Relaxed crystal structures

TlLaP2S6 (P21/c), relaxed in HSE06:
{"group": "P2_1/c", "cell": {"a": 12.323, "b": 7.619, "c": 11.432, "beta": 109.18}, "sites": [["Tl", "4e", 0.1287, 0.0981, 0.3715], ["La", "4e", 0.3535, 0.606, 0.598], ["P", "4e", 0.2173, 0.6194, 0.2702], ["P", "4e", 0.3327, 0.0962, 0.755], ["S", "4e", 0.1267, 0.5248, 0.3726], ["S", "4e", 0.138, 0.7037, 0.0966], ["S", "4e", 0.2318, 0.2196, 0.1449], ["S", "4e", 0.3283, 0.6931, 0.8637], ["S", "4e", 0.4121, 0.1815, 0.9303], ["S", "4e", 0.4469, 0.5208, 0.1856]]}

KLaS2 (R-3m), relaxed in HSE06:
{"group": "R-3m", "cell": {"a": 4.283, "c": 22.022}, "sites": [["K", "3a", 0, 0, 0], ["La", "3b", 0, 0, 0.5], ["S", "6c", 0, 0, 0.2362]]}

LaAg(CO3)2 (Pmc21), relaxed in HSE06:
{"group": "Pmc2_1", "cell": {"a": 5.055, "b": 8.657, "c": 6.195}, "sites": [["La", "2a", 0, 0.1752, 0.757], ["Ag", "2b", 0.5, 0.4057, 0.3024], ["C", "2a", 0, 0.4662, 0.9891], ["C", "2b", 0.5, 0.9421, 0.0381], ["O", "2a", 0, 0.6128, 1.0054], ["O", "2b", 0.5, 0.8077, 0.1246], ["O", "4c", 0.2166, 0.3897, 0.974], ["O", "4c", 0.277, 0.0066, 0.0007]]}

NaLa(CO3)2 (Pmc21), relaxed in HSE06:
{"group": "Pmc2_1", "cell": {"a": 5.036, "b": 8.492, "c": 6.104}, "sites": [["La", "2a", 0, 0.179, 0.757], ["Na", "2b", 0.5, 0.3915, 0.2563], ["C", "2a", 0, 0.4936, 0.94], ["C", "2b", 0.5, 0.9617, 0.0597], ["O", "2a", 0, 0.6438, -0.0507], ["O", "2b", 0.5, 0.8179, 0.1213], ["O", "4c", 0.218, 0.4162, 0.9299], ["O", "4c", 0.2769, 0.0318, 0.0346]]}

LaAg(CO3)2 (Pmc21), relaxed in HSE06:
{"group": "Pmc2_1", "cell": {"a": 5.167, "b": 6.556, "c": 7.444}, "sites": [["Ag", "2a", 0, 0.0164, 0], ["La", "2b", 0.5, 0.3689, 0.2996], ["C", "2a", 0, 0.475, 0.97], ["C", "2b", 0.5, 0.0797, 0.7129], ["O", "2a", 0, 0.3652, 0.3717], ["O", "2b", 0.5, 0.2566, 0.6417], ["O", "4c", 0.2185, 0.3965, 0.0129], ["O", "4c", 0.2904, 0.0174, 0.248]]}

LaAg(CO3)2 (Pmc21), relaxed in PBE0:
{"group": "Pmc2_1", "cell": {"a": 5.166, "b": 6.548, "c": 7.44}, "sites": [["Ag", "2a", 0, 0.016, 0], ["La", "2b", 0.5, 0.3691, 0.2992], ["C", "2a", 0, 0.4745, 0.9697], ["C", "2b", 0.5, 0.0802, 0.7129], ["O", "2a", 0, 0.3653, 0.3715], ["O", "2b", 0.5, 0.2574, 0.6415], ["O", "4c", 0.2185, 0.3959, 0.0125], ["O", "4c", 0.2904, 0.0169, 0.2479]]}
